Relaxed structures: Fm-3m ThN(100) on P63mc InN(10-10)

3 cells of ThN(100) on 2 of InN(10-10), with [011] along [1-210]; the film is strained by +4.6% and −3.0% in the plane and −0.4% along its normal. The learned potential PET-MAD placed the film on the substrate, for up to three pairs of terminations. DFT then relaxed up to 6 Å on each side of the interface, with the rest of the substrate held and the rest of the film rigid, and the same atoms of each slab alone.

The interface (32 In, 47 N and 15 Th atoms), relaxed in r2SCAN+rVV10:
94
Lattice="3.5404 0 0 0 11.4461 0 0 0 50.4" pbc="T T F"
N 1.769 3.538 7.385
N 1.769 9.261 7.385
In 1.768 5.551 7.673
In 1.768 11.274 7.673
In 0 2.881 8.316
In 0 8.604 8.316
N 3.539 0.724 8.399
N 3.539 6.447 8.399
N 3.54 3.559 10.433
N 3.54 9.282 10.433
In 3.539 5.714 10.501
In 3.539 11.437 10.501
N 1.769 0.715 11.461
In 1.77 2.888 11.45
N 1.769 6.438 11.461
In 1.77 8.611 11.45
In 1.77 0.011 13.506
N 1.77 3.566 13.506
In 1.77 5.734 13.506
N 1.77 9.289 13.506
N 0 0.705 14.528
In 0 2.872 14.528
N 0 6.428 14.528
In 0 8.595 14.528
In 0 0.011 16.572
N 0 3.566 16.572
In 0 5.734 16.572
N 0 9.289 16.572
N 1.77 0.705 17.594
In 1.77 2.872 17.594
N 1.77 6.428 17.594
In 1.77 8.595 17.594
In 1.77 0.011 19.638
N 1.77 3.566 19.638
In 1.77 5.734 19.638
N 1.77 9.289 19.638
N 0 0.705 20.66
In 0 2.872 20.66
N 0 6.428 20.66
In 0 8.595 20.66
In 0 0.011 22.704
N 0 3.566 22.704
In 0 5.734 22.704
N 0 9.289 22.704
N 1.77 0.705 23.726
In 1.77 2.872 23.726
N 1.77 6.428 23.726
In 1.77 8.595 23.726
N 1.742 3.597 25.734
In 1.77 0.01 25.783
In 1.762 5.765 25.79
N 1.784 9.298 25.76
In 3.511 2.89 26.698
N 0.001 0.722 26.836
N 3.533 6.434 26.835
In 0.014 8.605 26.782
N 3.47 3.607 28.709
N 0.072 9.342 28.798
In 0.004 0.023 28.886
In 3.493 5.829 28.96
In 1.707 2.893 29.634
In 1.856 8.613 29.911
N 1.794 0.72 30.073
N 1.269 3.446 31.655
Th 1.133 0.856 32.358
Th 3.082 4.357 32.675
Th 0.21 8.272 32.8
N 2.013 6.6 33.209
N 1.926 10.006 33.173
N 2.852 1.945 33.375
N 0.204 4.397 35.328
N 0.25 8.255 35.389
Th 1.966 6.328 35.539
Th 2.077 10.159 35.505
Th 2.099 2.455 35.577
N 0.414 0.521 35.754
Th 0.279 0.58 38.112
N 2.049 2.487 38.112
Th 0.279 4.395 38.112
N 2.049 6.303 38.112
Th 0.279 8.21 38.112
N 2.049 10.118 38.112
Th 2.051 2.485 40.604
Th 2.051 6.3 40.604
Th 2.051 10.116 40.604
N 0.28 0.579 40.751
N 0.28 4.394 40.751
N 0.28 8.21 40.751
N 2.051 2.49 43.027
N 2.051 6.306 43.027
N 2.051 10.121 43.027
Th 0.281 0.576 43.108
Th 0.281 4.391 43.108
Th 0.281 8.206 43.108

The strained slab of Fm-3m ThN(100) alone (15 N and 15 Th atoms), relaxed in r2SCAN+rVV10:
30
Lattice="3.5404 0 0 0 11.4461 0 0 0 23.04" pbc="T T F"
Th 0.212 0.589 6.483
N 1.982 2.491 6.497
Th 0.212 4.405 6.487
N 1.982 6.313 6.492
Th 0.212 8.217 6.486
N 1.982 10.13 6.498
N 0.211 0.588 8.842
N 0.212 4.403 8.85
N 0.212 8.22 8.848
Th 1.982 2.497 9.024
Th 1.983 6.311 9.023
Th 1.982 10.126 9.024
Th 0.212 0.588 11.519
N 1.982 2.495 11.519
Th 0.212 4.403 11.519
N 1.982 6.311 11.519
Th 0.212 8.219 11.519
N 1.982 10.126 11.519
Th 1.984 2.493 14.011
Th 1.984 6.308 14.011
Th 1.984 10.124 14.011
N 0.213 0.587 14.158
N 0.213 4.402 14.158
N 0.213 8.218 14.158
N 1.984 2.498 16.434
N 1.984 6.314 16.434
N 1.984 10.129 16.434
Th 0.214 0.584 16.515
Th 0.214 4.399 16.515
Th 0.214 8.214 16.515
